Relaxed point defects in SrC2O2N2 (R3c)

Each is one defect in a periodic cell, named by the atoms that it adds and removes. Nearby atoms may have rearranged, and its site needn't be the most stable one. Unless it was free, the lattice is the bulk crystal's, which may come from another functional.

Sr in place of one O atom (C24N24O23Sr13, charge +2), loosely relaxed in r2SCAN:
84
Lattice="5.9557 -3.4385 8.3764 -5.9557 -3.4385 8.3764 0 -6.877 -8.3764" pbc="T T T"
C 0.886 -5.848 -3.852
N -0.363 -5.358 -3.778
N 1.197 -7.156 -3.67
C -1.353 -6.271 -3.62
C 0.162 -7.978 -3.42
N -1.129 -7.584 -3.384
C -0.145 -1.598 -1.308
O 4.139 -8.865 -1.19
O 1.924 -5.113 -1.138
C 1.004 -5.964 -0.785
N 1.396 -7.24 -0.611
N -0.259 -5.518 -0.555
C 0.435 -8.117 -0.284
C -1.185 -6.493 -0.304
N -0.876 -7.797 -0.184
O -2.423 -6.125 -0.18
O 0.761 -9.354 -0.072
Sr 1.261 -3.212 0.153
N -5.558 -9.124 1.637
C -4.695 -10.157 1.695
O -3.436 -9.88 1.689
C 5.042 -9.403 1.747
N 4.563 -10.675 1.839
O 4.178 -8.44 1.779
C -0.482 -1.337 1.821
N 0.857 -1.138 1.779
Sr -3.855 -7.148 1.856
O -0.839 -2.601 1.857
Sr 2.034 -10.058 2.186
O 2.189 -5.763 2.332
N 0.949 -7.673 2.535
C 1.035 -6.334 2.534
O -0.44 -9.462 2.562
C -0.304 -8.184 2.663
N -0.016 -5.498 2.753
N -1.402 -7.435 2.897
C -1.204 -6.099 2.973
O -2.254 -5.391 3.247
Sr 1.542 -3.424 3.213
Sr 4.071 -6.841 3.809
O 1.747 -11.772 4.029
Sr -2.201 -10.332 4.118
O -4.086 -8.498 4.223
Sr -2.151 -3.047 4.351
O 3.389 -2.689 4.481
O 3.389 -9.288 4.648
O 0.379 -2.383 5.097
Sr -3.582 -6.347 5.278
O -0.784 -9.295 5.95
C -0.355 -8.071 5.945
N 0.984 -7.882 5.865
C 1.407 -6.606 5.875
O 2.683 -6.34 5.884
N 0.587 -5.529 5.905
C -0.726 -5.804 6.036
N -1.237 -7.056 6.052
O -1.574 -4.83 6.148
Sr 1.742 -10.377 6.317
Sr 2.236 -3.607 6.698
O -3.363 -2.792 6.692
N -4.796 -4.605 6.943
C -4.559 -3.251 6.86
N 0.412 -12.662 6.958
C -0.845 -13.127 7.082
N 4.804 -4.155 7.108
Sr 3.731 -6.928 8.132
Sr -2.045 -10.085 8.233
Sr -1.612 -3.5 8.439
O 0.515 -9.486 8.641
C 0.276 -8.236 8.902
N 1.29 -7.348 8.878
O 1.9 -5.177 8.868
C 0.939 -6.047 8.999
N -1.01 -7.904 9.165
N -0.321 -5.621 9.213
C -1.271 -6.59 9.313
O -2.489 -6.194 9.524
O 0.567 -9.263 11.912
C 0.255 -8.018 12.116
N 1.234 -7.091 12.2
N -1.055 -7.741 12.305
C 0.823 -5.806 12.342
C -1.349 -6.453 12.535
N -0.462 -5.443 12.466

Sr in place of one O atom (C24N24O23Sr13, charge -2), loosely relaxed in r2SCAN:
84
Lattice="5.9557 -3.4385 8.3764 -5.9557 -3.4385 8.3764 0 -6.877 -8.3764" pbc="T T T"
N 1.289 -7.234 -3.579
C 1.068 -5.894 -3.599
C 0.197 -8.017 -3.437
N -0.141 -5.333 -3.444
N -1.062 -7.538 -3.305
C -1.19 -6.19 -3.312
O -0.594 -2.608 -1.801
O 3.877 -8.643 -1.515
O -3.58 -9.498 -1.384
N 1.284 -7.146 -0.36
C 0.401 -8.154 -0.291
N -0.941 -7.992 -0.268
C -1.379 -6.717 -0.273
C 0.766 -5.885 -0.336
N -0.562 -5.639 -0.292
O 1.62 -4.907 -0.319
O 0.824 -9.382 -0.21
O -2.666 -6.492 -0.238
N 4.622 -10.73 1.852
C -4.675 -10.111 1.895
C 5.029 -9.466 1.859
N -5.56 -9.072 1.886
O 4.126 -8.48 1.857
C -0.391 -1.471 1.873
N 0.954 -1.071 1.864
Sr 2.007 -10.059 1.971
O -3.396 -9.756 1.961
Sr -2.561 -2.809 1.994
Sr 1.767 -3.384 2.099
Sr -3.779 -7.171 2.155
O 2.549 -6.006 2.341
N 1.075 -7.734 2.612
C 1.341 -6.415 2.564
O -0.496 -9.352 2.653
C -0.236 -8.08 2.712
N 0.395 -5.462 2.72
N -1.238 -7.189 2.845
C -0.88 -5.879 2.861
O -1.821 -4.999 2.982
O 2.01 -11.705 3.888
Sr 4.405 -6.809 3.874
O -4.959 -5.857 3.925
Sr -2.153 -10.571 4.195
O -3.834 -8.577 4.637
Sr -2.122 -3.038 4.981
O 0.371 -2.428 5.016
O 3.575 -9.065 5.213
O 2.39 -6.198 5.44
C 1.157 -6.55 5.67
N 0.868 -7.864 5.828
N 0.266 -5.557 5.82
C -0.457 -8.151 5.995
O -0.78 -9.409 6.061
N -1.408 -7.216 6.112
C -0.996 -5.933 6.097
Sr 1.632 -10.473 6.185
Sr -3.997 -6.675 6.25
O -1.89 -5.02 6.338
Sr 2.086 -3.679 6.317
C 5.584 -4.788 6.824
C -1.093 -12.922 6.914
N -5.026 -4.395 6.929
N 4.563 -3.92 6.856
N 0.175 -12.452 6.987
C -4.809 -3.074 6.987
Sr 3.469 -7.516 7.268
Sr -2.085 -10.057 8.429
O 2.091 -5.206 8.565
Sr -1.771 -3.569 8.66
O 0.538 -9.487 8.934
C 0.358 -8.197 9.022
N 1.406 -7.358 9.001
C -1.163 -6.462 9.03
O -2.403 -6.051 8.985
N -0.203 -5.539 8.985
N -0.941 -7.805 9.088
C 1.093 -5.976 9.142
C 1.082 -5.771 11.785
N -0.274 -5.478 12.023
N -0.705 -7.821 12.129
N 1.553 -7.073 12.105
C -1.104 -6.517 12.132
C 0.639 -8.031 12.167
O -2.398 -6.283 12.269

Sr in place of one O atom (C24N24O23Sr13, charge -1, atomic moments summing to 0.5 μB), loosely relaxed in r2SCAN:
84
Lattice="5.9557 -3.4385 8.3764 -5.9557 -3.4385 8.3764 0 -6.877 -8.3764" pbc="T T T"
N 1.297 -7.234 -3.575
C 1.09 -5.898 -3.599
C 0.206 -8.009 -3.435
N -0.121 -5.325 -3.444
N -1.052 -7.517 -3.294
C -1.166 -6.177 -3.295
O -0.618 -2.598 -1.772
O 3.864 -8.632 -1.564
O -3.598 -9.494 -1.374
N 1.254 -7.128 -0.356
C 0.386 -8.152 -0.294
N -0.957 -8.001 -0.264
C -1.409 -6.736 -0.26
C 0.725 -5.88 -0.324
N -0.609 -5.645 -0.28
O 1.555 -4.893 -0.309
O 0.823 -9.371 -0.232
O -2.69 -6.52 -0.229
N 4.626 -10.74 1.833
C 5.036 -9.472 1.847
C -0.376 -1.467 1.839
N 0.962 -1.078 1.836
C -4.671 -10.114 1.887
Sr 1.997 -10.091 1.937
N -5.561 -9.082 1.882
O 4.132 -8.498 1.859
O -3.397 -9.76 1.976
Sr -2.559 -2.823 1.997
Sr 1.803 -3.389 2.1
Sr -3.781 -7.175 2.162
O 2.57 -6.019 2.33
O -0.497 -9.339 2.642
N 1.087 -7.739 2.615
C 1.363 -6.421 2.567
C -0.223 -8.074 2.712
N 0.425 -5.463 2.734
N -1.221 -7.175 2.848
C -0.85 -5.869 2.878
O -1.782 -4.988 3.019
O 2.032 -11.701 3.885
Sr 4.419 -6.785 3.88
O -4.947 -5.85 3.936
Sr -2.13 -10.578 4.211
O -3.824 -8.581 4.63
Sr -2.137 -3.036 5.022
O 0.349 -2.419 4.988
O 3.617 -9.058 5.248
O 2.371 -6.191 5.419
C 1.143 -6.543 5.663
N 0.858 -7.855 5.84
N 0.248 -5.552 5.815
C -0.461 -8.148 6.015
O -0.78 -9.403 6.089
N -1.418 -7.216 6.124
C -1.007 -5.932 6.105
Sr 1.618 -10.481 6.19
Sr -4.007 -6.658 6.256
O -1.903 -5.026 6.343
Sr 2.074 -3.683 6.297
C 5.566 -4.775 6.81
N 4.544 -3.909 6.836
C -1.109 -12.91 6.882
N -5.047 -4.388 6.918
N 0.157 -12.447 6.972
C -4.826 -3.067 6.983
Sr 3.421 -7.497 7.256
Sr -2.08 -10.078 8.428
O 2.109 -5.24 8.544
Sr -1.784 -3.585 8.663
O 0.528 -9.508 8.962
C 0.354 -8.217 9.041
N 1.406 -7.38 9.021
C -1.154 -6.471 9.03
O -2.393 -6.056 8.976
N -0.189 -5.553 8.982
N -0.941 -7.815 9.094
C 1.105 -5.995 9.137
C 1.103 -5.767 11.785
N -0.251 -5.467 12.009
N -0.687 -7.809 12.129
N 1.572 -7.067 12.101
C -1.083 -6.506 12.119
C 0.656 -8.025 12.169
O -2.377 -6.271 12.248

C in place of one O atom (C25N24O23Sr12, charge +2), loosely relaxed in r2SCAN:
84
Lattice="5.9557 -3.4385 8.3764 -5.9557 -3.4385 8.3764 0 -6.877 -8.3764" pbc="T T T"
N 1.33 -7.296 -3.769
C 1.051 -5.969 -3.731
C 0.277 -8.136 -3.648
C -1.196 -6.385 -3.583
N -0.193 -5.47 -3.64
N -1.004 -7.715 -3.512
O 4.075 -8.604 -1.79
O -3.369 -9.386 -1.647
C -0.141 -1.044 -0.91
N 1.384 -7.194 -0.457
C 0.482 -8.181 -0.381
C 0.894 -5.934 -0.426
N -0.42 -5.637 -0.406
O 1.778 -4.984 -0.375
O 0.895 -9.417 -0.317
N -0.849 -7.972 -0.334
C -1.267 -6.696 -0.342
O -2.538 -6.435 -0.251
C 0.674 -1.847 -0.028
Sr -2.295 -3.89 0.174
N 0.601 -1.093 1.314
O -3.574 -9.937 1.401
C -4.817 -10.099 1.47
N -5.639 -9.079 1.701
C 4.95 -9.334 1.831
O 4.109 -8.374 1.823
C -0.714 -1.289 1.782
O -1.054 -2.506 1.897
N 4.45 -10.586 2.018
Sr 1.759 -3.562 1.981
Sr 1.885 -10.143 2.056
Sr -3.903 -7.094 2.294
O -0.574 -9.446 2.554
C 1.161 -6.445 2.646
O 2.374 -5.995 2.558
O -2.089 -5.177 2.594
C -0.348 -8.17 2.651
N 0.948 -7.776 2.674
N -1.386 -7.319 2.69
C -1.087 -5.999 2.665
N 0.17 -5.519 2.668
O 3.368 -2.907 3.853
O 1.722 -11.812 3.964
Sr 4.124 -6.942 4.068
Sr -2.063 -3.171 4.232
Sr -2.072 -10.506 4.267
O -5.183 -5.93 4.274
O -3.891 -8.598 4.547
O 3.557 -9.353 4.74
O 0.474 -2.536 4.668
C -0.307 -8.104 6.041
N -1.219 -7.119 5.987
C 1.429 -6.599 6.036
C -0.742 -5.854 5.98
N 0.57 -5.557 5.966
O -1.623 -4.901 6.022
O -0.705 -9.341 6.097
N 1.028 -7.882 6.069
O 2.702 -6.32 6.103
Sr 1.852 -10.305 6.2
Sr 2.204 -3.61 6.159
Sr -3.713 -6.662 6.325
N 0.366 -12.371 6.736
C -0.907 -12.816 6.826
C -4.553 -2.894 6.865
N -4.821 -4.268 7.088
N 4.74 -3.775 7.305
Sr -1.577 -3.52 8.335
Sr -2.093 -10.037 8.353
O -2.449 -5.942 8.844
C -1.267 -6.441 9.012
N -0.225 -5.577 9.025
O 2.042 -5.357 9.032
N -1.136 -7.775 9.137
C 1.004 -6.12 9.1
O 0.28 -9.528 9.225
C 0.134 -8.245 9.205
N 1.221 -7.455 9.216
N -0.455 -5.601 12.163
C -1.322 -6.632 12.261
C 0.85 -5.894 12.311
N -0.94 -7.911 12.45
C 0.395 -8.134 12.512
N 1.317 -7.156 12.467

C in place of one O atom (C25N24O23Sr12, charge +4), loosely relaxed in r2SCAN:
84
Lattice="5.9557 -3.4385 8.3764 -5.9557 -3.4385 8.3764 0 -6.877 -8.3764" pbc="T T T"
C -1.17 -7.913 -5.555
N -1.031 -7.769 -4.269
C 0.268 -8.396 -3.752
C -1.382 -6.402 -3.766
C 0.905 -6.17 -3.453
N 1.18 -7.521 -3.449
N -0.368 -5.657 -3.42
O -3.421 -9.439 -1.704
O 4.027 -8.659 -1.501
O -0.351 -2.584 -1.292
N -0.843 -7.929 -0.55
C 0.487 -8.143 -0.414
C -1.245 -6.649 -0.441
O -2.516 -6.37 -0.402
N -0.391 -5.606 -0.353
O 0.863 -9.389 -0.328
N 1.399 -7.163 -0.338
C 0.916 -5.901 -0.317
O 1.795 -4.939 -0.234
C -4.68 -9.967 1.442
O -3.478 -9.692 1.405
N 0.881 -1.03 1.486
N -5.574 -8.957 1.651
C -0.374 -1.162 1.688
N 4.541 -10.486 1.759
C 5.033 -9.085 1.772
O 4.182 -8.201 1.893
Sr -3.833 -6.738 1.939
Sr 2.106 -3.706 2.025
Sr 1.55 -10.17 2.069
O -1.952 -4.925 2.45
O -0.768 -9.314 2.603
N -1.425 -7.121 2.638
C -1.018 -5.83 2.594
C -0.454 -8.052 2.672
N 0.864 -7.755 2.732
C 1.18 -6.447 2.71
O 2.423 -6.087 2.692
N 0.263 -5.446 2.662
O 1.718 -11.892 3.937
O -5.274 -6 3.965
O 3.321 -2.881 4.065
Sr -2.132 -10.577 4.288
Sr 4.123 -6.873 4.265
Sr -2.323 -3.448 4.431
O 3.382 -9.512 4.511
O 0.292 -2.75 4.594
O -4.069 -8.833 4.921
C -0.406 -8.173 5.947
O -0.785 -9.416 5.971
N 0.923 -7.933 5.957
N -1.337 -7.207 5.965
C 1.3 -6.651 6.043
O 2.57 -6.362 6.126
C -0.868 -5.947 6.052
N 0.433 -5.615 6.079
O -1.767 -5.009 6.152
Sr 1.647 -10.369 6.303
Sr -3.895 -6.666 6.299
Sr 2.259 -3.722 6.333
N 0.332 -12.421 6.926
C -4.62 -3.008 6.866
C -0.93 -12.905 6.962
C 5.795 -4.75 7.047
N -4.817 -4.34 6.985
N 4.744 -3.913 7.064
Sr -2.063 -9.966 8.244
Sr 3.783 -7.218 8.291
Sr -1.605 -3.504 8.263
O 0.351 -9.432 8.774
C 0.233 -8.156 8.98
N -1.013 -7.641 9.088
N 1.356 -7.421 9.07
C -1.085 -6.293 9.18
C 1.2 -6.079 9.167
O -2.253 -5.744 9.186
N -0.003 -5.47 9.232
O 2.273 -5.349 9.175
C 0.305 -8.192 12.307
N -1.019 -7.928 12.342
N 1.238 -7.229 12.263
C 0.812 -5.946 12.285
N -0.489 -5.611 12.309
C -1.371 -6.629 12.357

C in place of one O atom (C25N24O23Sr12, charge -2), relaxed in r2SCAN:
84
Lattice="5.9557 -3.4385 8.3764 -5.9557 -3.4385 8.3764 0 -6.877 -8.3764" pbc="T T T"
C 0.972 -5.972 -3.584
N -0.278 -5.48 -3.553
C 0.199 -8.134 -3.479
N -1.091 -7.714 -3.452
N 1.254 -7.293 -3.532
C -1.287 -6.388 -3.532
O -0.473 -2.553 -1.809
O 3.873 -8.652 -1.478
O -3.57 -9.372 -1.366
N 1.356 -7.098 -0.356
C 0.853 -5.845 -0.361
O 1.707 -4.869 -0.35
C 0.469 -8.107 -0.285
C -1.291 -6.635 -0.261
N -0.465 -5.572 -0.343
O 0.883 -9.33 -0.229
N -0.87 -7.912 -0.242
O -2.561 -6.385 -0.169
N 4.7 -10.4 1.722
N 0.985 -0.989 1.741
C -4.556 -10.067 1.799
C 5.238 -9.204 1.793
N -5.345 -8.951 1.812
C -0.436 -1.251 1.756
O -3.253 -9.794 1.895
O 4.414 -8.171 1.881
C -0.938 -2.509 1.859
Sr 2.251 -10.226 2.094
Sr -3.705 -7.114 2.103
Sr 1.559 -3.481 2.072
O 2.476 -6.057 2.455
O -0.303 -9.655 2.574
N 1.153 -7.916 2.609
C 1.303 -6.574 2.636
C -0.119 -8.382 2.692
N 0.281 -5.713 2.829
N -1.19 -7.591 2.886
C -0.949 -6.255 2.959
O -1.974 -5.502 3.133
O -5.122 -5.873 3.819
O 3.333 -2.937 3.971
O 1.656 -11.736 4.062
Sr -2.204 -10.462 4.121
Sr 4.238 -6.91 4.107
Sr -2.013 -3.182 4.082
O -3.977 -8.597 4.708
O 3.46 -9.363 4.791
O 0.404 -2.528 4.93
N 0.827 -7.903 5.862
C 1.233 -6.617 5.873
O 2.496 -6.342 5.852
N 0.384 -5.568 5.945
O -0.905 -9.343 6.014
C -0.506 -8.11 5.952
N -1.409 -7.116 6.014
C -0.926 -5.852 6.028
Sr -3.927 -6.585 6.215
O -1.783 -4.89 6.155
Sr 2.115 -3.648 6.318
Sr 1.699 -10.339 6.376
C 5.676 -4.729 6.792
C -1.073 -12.894 6.938
N -4.955 -4.305 6.894
N 4.617 -3.905 6.857
N 0.172 -12.39 7.009
C -4.766 -2.973 6.989
Sr 3.88 -6.946 8.292
Sr -2.075 -10.073 8.429
Sr -1.732 -3.496 8.43
O 1.954 -5.128 8.664
O 0.555 -9.442 8.809
C 0.318 -8.174 8.911
N 1.345 -7.298 8.884
C 1.008 -5.986 8.858
N -0.981 -7.801 8.998
C -1.237 -6.477 9.011
O -2.448 -6.047 8.989
N -0.254 -5.542 8.99
C 0.417 -8.084 12.182
N -0.922 -7.893 12.179
N 1.314 -7.081 12.214
C -1.354 -6.622 12.27
C 0.807 -5.831 12.314
N -0.513 -5.562 12.327

C in place of one O atom (C25N24O23Sr12, charge +3, atomic moments summing to 0.7 μB), loosely relaxed in r2SCAN:
84
Lattice="5.9557 -3.4385 8.3764 -5.9557 -3.4385 8.3764 0 -6.877 -8.3764" pbc="T T T"
N -1.031 -7.779 -4.212
C 0.252 -8.341 -3.822
C -1.347 -6.442 -3.791
N 1.198 -7.503 -3.467
C 0.921 -6.158 -3.439
N -0.352 -5.66 -3.418
O -3.432 -9.437 -1.679
O 4.01 -8.644 -1.505
O -0.385 -2.585 -1.388
N -0.856 -7.912 -0.52
C 0.475 -8.125 -0.394
C -1.256 -6.631 -0.426
O -2.528 -6.353 -0.398
O 0.854 -9.369 -0.311
N 1.387 -7.145 -0.322
C 0.903 -5.883 -0.293
N -0.404 -5.588 -0.334
O 1.779 -4.922 -0.193
C -4.659 -10.024 1.587
O -3.439 -9.777 1.581
N -5.525 -8.973 1.687
N 0.866 -1.054 1.704
N 4.566 -10.481 1.752
C 5.077 -9.124 1.79
C -0.405 -1.11 1.841
O 4.235 -8.211 1.894
Sr -3.823 -6.817 1.934
Sr 1.687 -10.136 2.072
Sr 2.013 -3.648 2.096
O -1.972 -4.985 2.479
O -0.687 -9.353 2.604
N -1.397 -7.174 2.644
C -1.022 -5.872 2.611
C -0.405 -8.085 2.674
N 0.906 -7.755 2.735
C 1.196 -6.442 2.72
O 2.43 -6.055 2.708
N 0.252 -5.467 2.678
C -1.407 -1.213 2.845
O 1.691 -11.85 3.942
O -5.208 -5.976 3.927
O 3.335 -2.921 4.07
Sr -2.145 -10.572 4.27
Sr 4.172 -6.89 4.255
Sr -2.301 -3.418 4.434
O 3.415 -9.506 4.47
O 0.336 -2.71 4.462
O -4.05 -8.809 4.954
C -0.415 -8.164 5.943
N 0.916 -7.939 5.935
O -0.805 -9.403 5.976
N -1.337 -7.188 5.969
C 1.306 -6.658 6.009
C -0.853 -5.933 6.048
N 0.451 -5.614 6.049
O 2.577 -6.381 6.083
O -1.738 -4.985 6.166
Sr 1.665 -10.377 6.263
Sr -3.894 -6.664 6.324
Sr 2.233 -3.69 6.316
N 0.316 -12.418 6.933
N -4.843 -4.338 6.945
C -4.638 -3.01 6.867
C -0.946 -12.896 6.95
C 5.773 -4.748 6.993
N 4.725 -3.905 7.023
Sr -2.062 -9.98 8.276
Sr 3.777 -7.187 8.277
Sr -1.631 -3.485 8.319
O 0.382 -9.428 8.781
C 0.239 -8.151 8.961
N 1.34 -7.38 9.01
O 2.196 -5.281 9.027
N -1.018 -7.666 9.07
C -1.133 -6.322 9.142
C 1.146 -6.041 9.081
O -2.313 -5.799 9.142
N -0.072 -5.471 9.175
N 1.264 -7.193 12.225
C 0.351 -8.175 12.272
N -0.978 -7.939 12.317
C -1.355 -6.65 12.346
C 0.808 -5.923 12.269
N -0.498 -5.612 12.3

C in place of one O atom (C25N24O23Sr12, charge +1, atomic moments summing to 0.6 μB), loosely relaxed in r2SCAN:
84
Lattice="5.9557 -3.4385 8.3764 -5.9557 -3.4385 8.3764 0 -6.877 -8.3764" pbc="T T T"
N 1.312 -7.318 -3.835
C 1.046 -5.989 -3.762
C 0.269 -8.16 -3.651
N -0.187 -5.487 -3.574
N -1 -7.731 -3.451
C -1.197 -6.397 -3.479
O -3.402 -9.52 -1.75
O 4.057 -8.697 -1.574
C -0.187 -1.41 -1.177
N 1.393 -7.239 -0.423
C 0.924 -5.97 -0.405
N -0.386 -5.653 -0.377
O 1.814 -5.027 -0.381
O 0.859 -9.451 -0.269
C 0.469 -8.209 -0.334
N -0.858 -7.981 -0.273
C -1.251 -6.695 -0.294
O -2.512 -6.412 -0.198
C 0.748 -1.799 -0.08
Sr -2.155 -3.758 0.075
N 0.478 -0.871 1.085
O -3.669 -9.756 1.19
C -4.908 -9.944 1.341
N -5.703 -8.943 1.74
C -0.737 -1.149 1.7
C 4.905 -9.22 1.915
O -1.023 -2.378 1.863
O 4.05 -8.264 1.992
Sr 1.713 -3.439 1.996
N 4.428 -10.477 2.076
Sr 1.841 -10.103 2.11
Sr -3.86 -7.06 2.176
O -2.067 -5.097 2.547
O 2.391 -5.921 2.606
O -0.575 -9.375 2.747
C 1.181 -6.371 2.687
C -1.074 -5.92 2.667
N 0.186 -5.448 2.668
C -0.34 -8.099 2.765
N 0.958 -7.701 2.759
N -1.371 -7.237 2.753
O 3.352 -2.934 3.92
O 1.692 -11.802 3.968
O -5.163 -5.942 4.095
Sr 4.118 -6.937 4.156
Sr -2.098 -3.155 4.223
Sr -2.073 -10.562 4.382
O -3.899 -8.621 4.48
O 0.468 -2.559 4.668
O 3.561 -9.366 4.936
C -0.361 -8.147 6.048
N -1.267 -7.158 5.984
C 1.38 -6.66 6.043
C -0.78 -5.898 5.964
N 0.535 -5.608 5.973
O -1.652 -4.937 5.981
O -0.771 -9.378 6.138
N 0.974 -7.942 6.058
O 2.651 -6.386 6.128
Sr 2.223 -3.649 6.245
Sr -3.8 -6.714 6.264
Sr 1.792 -10.391 6.355
N 0.352 -12.514 6.847
C -4.588 -3.057 6.839
C -0.937 -12.994 6.938
N -4.78 -4.442 6.982
N 4.718 -3.964 7.156
Sr -1.643 -3.571 8.257
Sr -2.044 -10.072 8.408
O 0.451 -9.497 8.959
O -2.365 -5.949 9.001
O 2.114 -5.278 9.02
C 0.275 -8.218 9.053
N -1.003 -7.773 9.076
N 1.343 -7.402 9.095
C -1.171 -6.436 9.072
C 1.096 -6.068 9.077
N -0.147 -5.549 9.089
N -0.48 -5.608 12.225
C -1.335 -6.652 12.278
C 0.831 -5.896 12.302
C 0.399 -8.145 12.389
N -0.936 -7.934 12.356
N 1.312 -7.157 12.366

C in place of one O atom (C25N24O23Sr12, charge -1, atomic moments summing to 0.5 μB), relaxed in r2SCAN:
84
Lattice="5.9557 -3.4385 8.3764 -5.9557 -3.4385 8.3764 0 -6.877 -8.3764" pbc="T T T"
N 1.262 -7.31 -3.557
C 0.979 -5.988 -3.595
N -0.272 -5.496 -3.555
C 0.21 -8.153 -3.527
N -1.08 -7.734 -3.487
C -1.279 -6.405 -3.536
O -0.466 -2.57 -1.794
O 3.913 -8.651 -1.49
O -3.53 -9.406 -1.441
N 1.369 -7.097 -0.353
C 0.479 -8.104 -0.292
N -0.86 -7.912 -0.256
C -1.28 -6.636 -0.269
C 0.868 -5.842 -0.344
N -0.45 -5.573 -0.329
O 1.719 -4.863 -0.317
O 0.894 -9.329 -0.235
O -2.551 -6.381 -0.19
N 4.65 -10.444 1.747
C -4.598 -10.072 1.794
C 5.18 -9.233 1.791
N -5.405 -8.974 1.793
C -0.943 -2.494 1.811
C -0.443 -1.223 1.751
N 0.948 -1.008 1.751
O -3.308 -9.803 1.881
O 4.347 -8.218 1.871
Sr 2.17 -10.135 2.077
Sr -3.744 -7.1 2.097
Sr 1.631 -3.491 2.112
O 2.447 -6.015 2.502
O -0.356 -9.591 2.562
N 1.104 -7.859 2.634
C -0.171 -8.318 2.69
C 1.264 -6.52 2.66
N 0.243 -5.65 2.83
N -1.239 -7.522 2.864
C -0.993 -6.187 2.943
O -2.017 -5.43 3.102
O -5.132 -5.884 3.826
O 1.671 -11.746 4
O 3.338 -2.935 3.969
Sr -2.191 -10.467 4.128
Sr 4.232 -6.915 4.105
Sr -2.071 -3.192 4.216
O -3.973 -8.612 4.691
O 3.469 -9.377 4.799
O 0.416 -2.55 4.833
N 0.842 -7.906 5.881
C 1.253 -6.623 5.903
O 2.521 -6.354 5.894
O -0.896 -9.34 6.015
C -0.492 -8.109 5.962
N -1.391 -7.11 6.027
C -0.9 -5.852 6.049
N 0.412 -5.569 5.974
Sr -3.92 -6.606 6.19
O -1.755 -4.885 6.174
Sr 2.134 -3.629 6.304
Sr 1.701 -10.358 6.353
C 5.691 -4.744 6.791
C -1.04 -12.901 6.924
N -4.936 -4.329 6.88
N 4.639 -3.912 6.858
C -4.734 -2.997 6.949
N 0.212 -12.409 6.981
Sr 3.824 -7.029 8.157
Sr -2.061 -10.06 8.405
Sr -1.715 -3.5 8.45
O 0.54 -9.455 8.803
O 2.024 -5.167 8.77
C 0.32 -8.185 8.927
N 1.358 -7.325 8.909
C 1.049 -6.006 8.917
N -0.971 -7.793 9.031
N -0.206 -5.54 9.037
C -1.202 -6.464 9.064
O -2.408 -6.018 9.08
C 0.413 -8.093 12.184
N -0.924 -7.897 12.186
N 1.313 -7.092 12.203
C -1.347 -6.623 12.266
C 0.812 -5.838 12.281
N -0.506 -5.565 12.302

C in place of one N atom (C25N23O24Sr12, charge -1), relaxed in r2SCAN:
84
Lattice="5.9557 -3.4385 8.3764 -5.9557 -3.4385 8.3764 0 -6.877 -8.3764" pbc="T T T"
C -1.269 -6.416 -3.608
C 0.992 -6.013 -3.606
N -0.257 -5.518 -3.629
C 0.21 -8.171 -3.548
N -1.077 -7.745 -3.547
N 1.268 -7.338 -3.547
O 3.974 -8.593 -1.654
O -3.481 -9.432 -1.572
O -0.487 -2.547 -1.644
C 0.482 -8.139 -0.282
N -0.844 -7.922 -0.29
N 1.41 -7.179 -0.297
C -1.252 -6.617 -0.277
C 0.947 -5.888 -0.298
C -0.389 -5.514 -0.296
O 0.873 -9.406 -0.215
O -2.578 -6.43 -0.198
O 1.934 -4.975 -0.243
N -5.472 -9.045 1.732
N 4.608 -10.558 1.768
C -4.645 -10.115 1.768
O -3.374 -9.865 1.838
C 5.119 -9.306 1.762
O 4.271 -8.327 1.823
C -0.46 -1.255 1.793
N 0.88 -1.075 1.774
O -0.886 -2.477 1.873
Sr -3.778 -7.069 2.048
Sr 1.69 -3.58 1.97
Sr 2.064 -10.047 2.074
O -0.461 -9.476 2.636
C -0.261 -8.2 2.735
O 2.43 -5.984 2.734
O -2.035 -5.227 2.748
N 1.026 -7.781 2.773
N -1.311 -7.363 2.775
C 1.225 -6.45 2.797
C -1.031 -6.037 2.799
N 0.22 -5.545 2.862
O 1.686 -11.756 3.934
O -5.099 -5.902 3.908
O 3.359 -2.956 3.873
Sr -2.177 -10.524 4.191
Sr 4.237 -6.906 4.225
Sr -2.089 -3.185 4.223
O 3.482 -9.386 4.692
O -3.956 -8.643 4.695
O 0.402 -2.57 4.793
O -0.872 -9.338 6.015
C -0.461 -8.11 5.974
N 0.877 -7.915 5.976
N -1.359 -7.106 5.967
C 1.295 -6.637 5.999
C -0.859 -5.852 6
N 0.458 -5.578 6.001
O 2.566 -6.38 6.055
O -1.714 -4.88 6.066
Sr 1.798 -10.345 6.325
Sr -3.927 -6.7 6.323
Sr 2.134 -3.599 6.29
C -0.991 -12.856 6.825
C 5.695 -4.719 6.834
N 0.27 -12.388 6.868
N -4.919 -4.328 6.883
N 4.659 -3.86 6.851
C -4.693 -2.999 6.866
Sr -2.05 -10.07 8.339
Sr 3.802 -7.09 8.356
Sr -1.681 -3.457 8.387
O 0.448 -9.45 8.901
O -2.454 -5.965 8.911
O 2.01 -5.195 8.944
C 0.243 -8.176 8.989
N -1.046 -7.761 9.011
N 1.294 -7.336 9.02
C -1.252 -6.429 8.991
C 1.011 -6.009 9.006
N -0.245 -5.523 9.019
C 0.443 -8.113 12.225
N -0.895 -7.92 12.196
N 1.335 -7.106 12.228
C -1.325 -6.645 12.207
C 0.832 -5.852 12.239
N -0.487 -5.583 12.212
